Relaxed surfaces of CaTcSiO5 (C2/c)

Miller indices refer to the conventional cell with roughly a = 6.6 Å, b = 8.8 Å, c = 7.1 Å, beta = 114.0°. A slab's termination, or an adsorbate's site, needn't be the most stable one. Unless it was free, the lattice is the bulk crystal's, which may come from another functional.

A (100) slab with H2O added as an adsorbate (8 Ca, 2 H, 41 O, 8 Si and 8 Tc atoms), relaxed in r2SCAN with the first 18 atoms held:
67
Lattice="7.1712 0 0 0 8.7562 0 0 0 26.2586" pbc="T T F"
O 6.65 0.629 6.484
O 3.066 8.133 6.482
O 1.548 2.501 6.727
O 5.131 6.257 6.726
O 4.025 3.668 7.131
O 0.44 5.091 7.125
Ca 4.314 1.278 7.199
Ca 0.729 7.479 7.2
Si 0.315 1.635 7.401
Tc 2.162 4.216 7.409
Tc 5.748 4.543 7.41
Si 3.899 7.124 7.399
O 6.407 2.69 8.071
O 2.816 6.071 8.066
O 1.072 0.675 8.514
O 4.652 8.082 8.516
O 1.952 3.768 9.275
O 5.533 4.994 9.275
O 3.835 1.846 9.675
O 0.258 6.909 9.664
Tc 0.817 0.013 10.363
O 6.196 0.674 10.374
Si 2.649 2.728 10.364
Ca 6.107 2.922 10.398
Ca 2.577 5.846 10.395
Si 6.248 6.025 10.361
O 2.609 8.101 10.409
Tc 4.409 8.743 10.371
O 1.441 1.857 11.033
O 5.036 6.901 11.015
O 3.321 3.77 11.427
O 6.908 4.989 11.435
O 4.202 0.605 12.336
O 0.513 8.115 12.317
O 6.058 2.528 12.748
O 2.453 6.227 12.737
Ca 5.081 7.337 13.343
Ca 1.248 1.492 13.37
Si 4.856 1.631 13.418
O 1.287 3.749 13.407
Tc 3.089 4.381 13.392
Tc 6.653 4.368 13.417
O 4.874 5.07 13.356
Si 1.252 7.118 13.373
O 3.679 2.547 14.083
O 0.098 6.223 14.108
O 1.93 8.202 14.423
O 5.546 0.654 14.536
O 6.36 3.749 15.308
O 2.913 4.938 15.312
O 4.535 7.13 15.557
O 0.997 1.713 15.674
Si 3.554 6.062 16.315
Tc 1.686 8.673 16.276
Tc 5.254 0.065 16.42
Si 7.129 2.751 16.416
Ca 3.819 3.093 16.493
Ca 0.084 5.691 16.516
O 7.041 8.064 16.524
O 3.414 0.758 16.618
O 2.247 6.871 16.922
O 5.86 1.888 17.051
O 0.749 3.739 17.375
O 4.447 5.302 17.416
H 4.772 6.754 18.136
O 4.949 7.752 18.31
H 4.167 8.072 18.774

A (100) slab with H2O added as an adsorbate (8 Ca, 2 H, 41 O, 8 Si and 8 Tc atoms), relaxed in r2SCAN with the first 18 atoms held:
67
Lattice="7.1712 0 0 0 8.7562 0 0 0 26.2586" pbc="T T F"
O 6.65 0.629 6.484
O 3.066 8.133 6.482
O 1.548 2.501 6.727
O 5.131 6.257 6.726
O 4.025 3.668 7.131
O 0.44 5.091 7.125
Ca 4.314 1.278 7.199
Ca 0.729 7.479 7.2
Si 0.315 1.635 7.401
Tc 2.162 4.216 7.409
Tc 5.748 4.543 7.41
Si 3.899 7.124 7.399
O 6.407 2.69 8.071
O 2.816 6.071 8.066
O 1.072 0.675 8.514
O 4.652 8.082 8.516
O 1.952 3.768 9.275
O 5.533 4.994 9.275
O 3.843 1.857 9.672
O 0.247 6.919 9.671
Tc 0.826 0.022 10.38
O 6.196 0.662 10.395
Si 2.66 2.738 10.368
Ca 6.174 2.915 10.384
Ca 2.49 5.844 10.406
Si 6.231 6.039 10.357
O 2.612 8.086 10.384
Tc 4.403 8.751 10.358
O 1.455 1.861 11.035
O 5.025 6.905 11.03
O 3.312 3.788 11.433
O 6.918 4.999 11.416
O 4.126 0.64 12.309
O 0.6 8.159 12.333
O 6.052 2.546 12.721
O 2.448 6.24 12.776
Ca 4.789 7.29 13.343
Ca 1.411 1.428 13.411
Si 4.853 1.65 13.353
O 1.284 3.703 13.364
Tc 3.063 4.399 13.408
Tc 6.676 4.404 13.368
O 4.868 5.028 13.388
Si 1.25 7.157 13.45
O 3.695 2.537 14.087
O 0.044 6.236 14.077
O 5.567 0.592 14.414
O 1.911 8.152 14.546
O 6.465 3.812 15.297
O 2.825 4.973 15.31
O 1.071 1.794 15.727
O 4.622 7.036 15.672
Tc 5.267 0.122 16.265
Si 7.084 2.727 16.336
Ca 3.695 3.036 16.434
Si 3.509 6.022 16.399
O 3.471 0.698 16.524
Ca 6.641 5.813 16.485
O 6.983 8.061 16.648
Tc 1.682 8.71 16.555
O 5.805 1.92 16.941
O 2.307 6.881 17.081
O 4.438 5.063 17.304
O 0.518 3.758 17.506
O 1.478 0.801 18.319
H 0.709 3.331 18.347
H 0.732 0.414 18.788

A (100) slab with NH3 added as an adsorbate (8 Ca, 3 H, 1 N, 40 O, 8 Si and 8 Tc atoms), relaxed in r2SCAN with the first 18 atoms held:
68
Lattice="7.1712 0 0 0 8.7562 0 0 0 26.2586" pbc="T T F"
O 6.65 0.629 6.484
O 3.066 8.133 6.482
O 1.548 2.501 6.727
O 5.131 6.257 6.726
O 4.025 3.668 7.131
O 0.44 5.091 7.125
Ca 4.314 1.278 7.199
Ca 0.729 7.479 7.2
Si 0.315 1.635 7.401
Tc 2.162 4.216 7.409
Tc 5.748 4.543 7.41
Si 3.899 7.124 7.399
O 6.407 2.69 8.071
O 2.816 6.071 8.066
O 1.072 0.675 8.514
O 4.652 8.082 8.516
O 1.952 3.768 9.275
O 5.533 4.994 9.275
O 3.838 1.84 9.665
O 0.256 6.901 9.682
Tc 0.82 0.01 10.361
O 6.196 0.662 10.387
Si 2.655 2.725 10.356
Ca 6.083 2.911 10.407
Ca 2.605 5.839 10.379
Si 6.24 6.021 10.371
O 2.61 8.093 10.395
Tc 4.408 8.739 10.378
O 1.447 1.853 11.019
O 5.032 6.897 11.037
O 3.345 3.754 11.423
O 6.874 4.965 11.438
O 4.163 0.606 12.345
O 0.561 8.14 12.32
O 2.463 6.213 12.699
O 6.032 2.511 12.769
Ca 1.346 1.457 13.339
Si 4.832 1.615 13.444
O 1.28 3.714 13.351
Tc 6.649 4.343 13.408
Tc 3.073 4.372 13.387
O 4.866 5.034 13.416
Si 1.267 7.103 13.351
Ca 4.975 7.305 13.402
O 3.641 2.532 14.101
O 0.098 6.212 14.061
O 1.991 8.127 14.436
O 5.499 0.601 14.538
O 6.478 3.738 15.311
O 2.749 5.033 15.264
O 1.045 1.653 15.632
O 4.606 7.03 15.695
Tc 1.721 8.609 16.284
Si 7.165 2.686 16.388
Ca 0.293 5.628 16.379
Si 3.555 5.976 16.373
Tc 5.288 0.049 16.459
O 3.432 0.707 16.647
Ca 3.235 3.06 16.565
O 7.075 7.992 16.563
O 2.299 6.86 17.018
O 5.953 1.821 17.078
O 0.935 3.606 17.315
O 4.239 4.991 17.409
H 4.893 6.947 18.406
N 5.012 7.968 18.455
H 4.161 8.349 18.859
H 5.791 8.183 19.069

A (100) slab with NH3 added as an adsorbate (8 Ca, 3 H, 1 N, 40 O, 8 Si and 8 Tc atoms), relaxed in r2SCAN with the first 18 atoms held:
68
Lattice="7.1712 0 0 0 8.7562 0 0 0 26.2586" pbc="T T F"
O 6.65 0.629 6.484
O 3.066 8.133 6.482
O 1.548 2.501 6.727
O 5.131 6.257 6.726
O 4.025 3.668 7.131
O 0.44 5.091 7.125
Ca 4.314 1.278 7.199
Ca 0.729 7.479 7.2
Si 0.315 1.635 7.401
Tc 2.162 4.216 7.409
Tc 5.748 4.543 7.41
Si 3.899 7.124 7.399
O 6.407 2.69 8.071
O 2.816 6.071 8.066
O 1.072 0.675 8.514
O 4.652 8.082 8.516
O 1.952 3.768 9.275
O 5.533 4.994 9.275
O 3.83 1.84 9.668
O 0.257 6.903 9.67
Tc 0.818 0.009 10.356
O 6.197 0.673 10.378
Si 2.645 2.719 10.358
Ca 6.077 2.917 10.401
Ca 2.602 5.844 10.383
Si 6.245 6.024 10.367
O 2.61 8.095 10.402
Tc 4.41 8.739 10.379
O 1.438 1.854 11.032
O 5.039 6.899 11.034
O 3.334 3.759 11.417
O 6.898 4.973 11.432
O 4.189 0.604 12.329
O 0.533 8.117 12.305
O 2.465 6.212 12.721
O 6.034 2.528 12.768
Ca 1.149 1.469 13.345
Si 1.268 7.112 13.348
Si 4.842 1.601 13.448
O 1.282 3.731 13.39
Tc 3.092 4.351 13.367
Tc 6.648 4.365 13.405
O 4.869 5.062 13.367
Ca 5.005 7.338 13.41
O 3.642 2.525 14.084
O 0.109 6.227 14.087
O 1.97 8.176 14.412
O 5.529 0.61 14.529
O 6.414 3.791 15.311
O 2.878 4.945 15.296
O 1.029 1.727 15.683
O 4.658 6.975 15.726
Si 3.501 6.035 16.326
Tc 1.674 8.641 16.264
Si 7.09 2.745 16.405
Ca 0.12 5.722 16.42
Ca 3.071 2.948 16.481
Tc 5.261 0.055 16.581
O 3.395 0.685 16.625
O 7.058 8.063 16.604
O 2.221 6.843 16.931
O 5.88 1.896 17.086
O 0.849 3.7 17.314
O 4.101 5.013 17.505
H 4.359 5.501 18.299
N 5.017 7.984 18.405
H 4.215 8.356 18.905
H 5.828 8.113 19.002

A (100) slab with NH3 added as an adsorbate (8 Ca, 3 H, 1 N, 40 O, 8 Si and 8 Tc atoms), relaxed in r2SCAN with the first 18 atoms held:
68
Lattice="7.1712 0 0 0 8.7562 0 0 0 26.2586" pbc="T T F"
O 6.65 0.629 6.484
O 3.066 8.133 6.482
O 1.548 2.501 6.727
O 5.131 6.257 6.726
O 4.025 3.668 7.131
O 0.44 5.091 7.125
Ca 4.314 1.278 7.199
Ca 0.729 7.479 7.2
Si 0.315 1.635 7.401
Tc 2.162 4.216 7.409
Tc 5.748 4.543 7.41
Si 3.899 7.124 7.399
O 6.407 2.69 8.071
O 2.816 6.071 8.066
O 1.072 0.675 8.514
O 4.652 8.082 8.516
O 1.952 3.768 9.275
O 5.533 4.994 9.275
O 3.838 1.84 9.665
O 0.254 6.902 9.682
Tc 0.82 0.01 10.36
O 6.195 0.664 10.387
Si 2.655 2.724 10.357
Ca 6.083 2.912 10.407
Ca 2.604 5.839 10.379
Si 6.239 6.021 10.371
O 2.61 8.092 10.393
Tc 4.407 8.739 10.378
O 1.447 1.853 11.02
O 5.03 6.896 11.037
O 3.345 3.754 11.422
O 6.875 4.965 11.438
O 4.16 0.606 12.342
O 0.559 8.138 12.317
O 2.463 6.213 12.7
O 6.03 2.51 12.77
Ca 1.332 1.457 13.34
O 1.28 3.713 13.35
Si 1.264 7.101 13.35
Si 4.83 1.613 13.443
Tc 6.649 4.343 13.407
Tc 3.072 4.37 13.386
O 4.864 5.033 13.415
Ca 4.954 7.303 13.404
O 3.639 2.53 14.1
O 0.097 6.211 14.062
O 1.987 8.129 14.433
O 5.496 0.598 14.537
O 6.477 3.738 15.31
O 2.754 5.028 15.266
O 1.045 1.655 15.637
O 4.603 7.028 15.699
Tc 1.72 8.609 16.281
Si 7.162 2.689 16.39
Ca 0.282 5.629 16.382
Si 3.552 5.973 16.377
Tc 5.288 0.048 16.46
O 3.431 0.706 16.644
Ca 3.233 3.057 16.566
O 7.074 7.994 16.558
O 2.291 6.857 17.011
O 5.947 1.824 17.076
O 0.928 3.611 17.319
O 4.236 4.992 17.418
H 4.873 6.964 18.426
N 5.03 7.978 18.468
H 4.216 8.39 18.912
H 5.843 8.16 19.045

A (100) slab (8 Ca, 40 O, 8 Si and 8 Tc atoms), relaxed in r2SCAN with the first 18 atoms held:
64
Lattice="7.1712 0 0 0 8.7562 0 0 0 26.2586" pbc="T T F"
O 6.65 0.629 6.484
O 3.066 8.133 6.482
O 1.548 2.501 6.727
O 5.131 6.257 6.726
O 4.025 3.668 7.131
O 0.44 5.091 7.125
Ca 4.314 1.278 7.199
Ca 0.729 7.479 7.2
Si 0.315 1.635 7.401
Tc 2.162 4.216 7.409
Tc 5.748 4.543 7.41
Si 3.899 7.124 7.399
O 6.407 2.69 8.071
O 2.816 6.071 8.066
O 1.072 0.675 8.514
O 4.652 8.082 8.516
O 1.952 3.768 9.275
O 5.533 4.994 9.275
O 3.841 1.843 9.665
O 0.255 6.916 9.665
Tc 0.824 0.017 10.37
O 6.198 0.666 10.39
Si 2.66 2.729 10.358
Ca 6.12 2.919 10.393
Ca 2.538 5.84 10.393
Si 6.245 6.03 10.358
O 2.613 8.093 10.395
Tc 4.41 8.742 10.37
O 1.455 1.855 11.028
O 5.04 6.904 11.029
O 3.336 3.768 11.418
O 6.922 4.991 11.417
O 4.162 0.614 12.34
O 0.574 8.147 12.341
O 6.042 2.527 12.732
O 2.456 6.235 12.731
Ca 1.367 1.464 13.366
Si 4.836 1.652 13.4
O 1.298 3.717 13.367
Tc 3.086 4.395 13.388
Tc 6.672 4.367 13.388
O 4.883 5.044 13.366
Si 1.251 7.11 13.401
Ca 4.958 7.298 13.365
O 3.655 2.537 14.094
O 0.071 6.224 14.094
O 5.546 0.613 14.483
O 1.961 8.149 14.483
O 6.427 3.711 15.245
O 2.841 5.051 15.243
O 1.084 1.693 15.691
O 4.672 7.069 15.69
Tc 5.328 0.166 16.348
Tc 1.742 8.595 16.349
Si 0.004 2.748 16.361
Si 3.591 6.013 16.358
O 3.466 0.711 16.629
Ca 3.181 3.103 16.56
Ca 6.768 5.659 16.562
O 7.052 8.049 16.635
O 5.938 1.884 17.029
O 2.355 6.877 17.03
O 0.84 3.752 17.281
O 4.428 5.007 17.275
